Relaxed point defects in InSeSb (P-3m1)

Each is one defect in a periodic cell, named by the atoms that it adds and removes. Nearby atoms may have rearranged, and its site needn't be the most stable one. Unless it was free, the lattice is the bulk crystal's, which may come from another functional.

One In vacancy (In23Sb24Se24), relaxed in r2SCAN+rVV10:
71
Lattice="0 0 13.2585 12.1775 7.0307 0 -12.1775 7.0307 0" pbc="T T T"
In -6.067 3.503 1.384
In 6.067 3.503 1.384
In -2.039 3.568 1.358
In 2.039 3.568 1.358
In -8.068 7.013 1.358
In -4.059 7.031 1.392
In 4.059 7.031 1.392
In 8.068 7.013 1.358
In 0 7.056 1.384
In -2.07 10.512 1.358
In 2.07 10.512 1.358
Se 0 2.055 2.035
Se -10.398 6.003 2.035
Se 10.398 6.003 2.035
Se -4.041 2.333 2.623
Se 4.041 2.333 2.623
Se 0 9.395 2.623
Se -6.073 5.835 2.667
Se 6.073 5.835 2.667
Se -2.016 5.884 2.667
Se 2.016 5.884 2.667
Se -4.088 9.373 2.667
Se 4.088 9.373 2.667
Sb -2.003 1.157 5.772
Sb 2.003 1.157 5.772
Sb 0 4.648 5.805
Sb -8.153 4.707 5.805
Sb -4.059 4.677 5.807
Sb 4.059 4.677 5.807
Sb 8.153 4.707 5.805
Sb -6.097 8.207 5.807
Sb -2.021 8.207 5.807
Sb 2.021 8.207 5.807
Sb 6.097 8.207 5.807
Sb 0 11.748 5.772
Sb -4.024 2.324 7.417
Sb 0 2.313 7.449
Sb 4.024 2.324 7.417
Sb -10.175 5.874 7.449
Sb -6.097 5.854 7.415
Sb -2.021 5.854 7.415
Sb 2.021 5.854 7.415
Sb 6.097 5.854 7.415
Sb 10.175 5.874 7.449
Sb -4.059 9.384 7.415
Sb 0 9.414 7.417
Sb 4.059 9.384 7.415
Se -8.137 4.698 10.595
Se -4.087 4.688 10.551
Se 0 4.666 10.595
Se 4.087 4.688 10.551
Se 8.137 4.698 10.595
Se -6.074 8.226 10.551
Se -2.016 8.178 10.551
Se 2.016 8.178 10.551
Se 6.074 8.226 10.551
Se -1.779 1.027 11.184
Se 1.779 1.027 11.184
Se 0 12.007 11.184
In -6.111 3.528 11.833
In 6.111 3.528 11.833
In -4.059 7.031 11.826
In 0 7.005 11.833
In 4.059 7.031 11.826
In -2.07 3.549 11.86
In 2.07 3.549 11.86
In -8.069 7.049 11.86
In 8.069 7.049 11.86
In -2.038 10.494 11.86
In 2.038 10.494 11.86
In 0 0 13.24
